Relaxed crystal structures

Ti6Co5Cu (Immm), relaxed in r2SCAN:
{"group": "Immm", "cell": {"a": 4.248, "b": 6.001, "c": 12.742}, "sites": [["Ti", "4g", 0, 0.2469, 0], ["Ti", "8l", 0, 0.2512, 0.3321], ["Co", "2b", 0, 0.5, 0.5], ["Co", "4i", 0, 0, 0.1668], ["Co", "4j", 0.5, 0, 0.334], ["Cu", "2c", 0.5, 0.5, 0]]}

AuTi5N4 (R-3m), relaxed in r2SCAN:
{"group": "R-3m", "cell": {"a": 3.008, "c": 42.216}, "sites": [["Au", "3a", 0, 0, 0], ["Ti", "3b", 0, 0, 0.5], ["Ti", "6c", 0, 0, 0.1086], ["Ti", "6c", 0, 0, 0.28], ["N", "6c", 0, 0, 0.1953], ["N", "6c", 0, 0, 0.4128]]}

AuTi5N4 (P63/mmc), relaxed in r2SCAN:
{"group": "P6_3/mmc", "cell": {"a": 3.004, "c": 28.184}, "sites": [["Ti", "2a", 0, 0, 0], ["N", "4f", "1/3", "2/3", 0.0429], ["Ti", "4f", "2/3", "1/3", 0.0869], ["N", "4e", 0, 0, 0.1307], ["Ti", "4f", "1/3", "2/3", 0.1699], ["Au", "2d", "2/3", "1/3", 0.25]]}

Ti5Ir (C2/m), relaxed in r2SCAN:
{"group": "C2/m", "cell": {"a": 9.563, "b": 4.485, "c": 5.458, "beta": 124.01}, "sites": [["Ir", "2a", 0, 0, 0], ["Ti", "2c", 0, 0, 0.5], ["Ti", "4i", 0.3083, 0, 0.1605], ["Ti", "4i", 0.3418, 0, 0.6804]]}
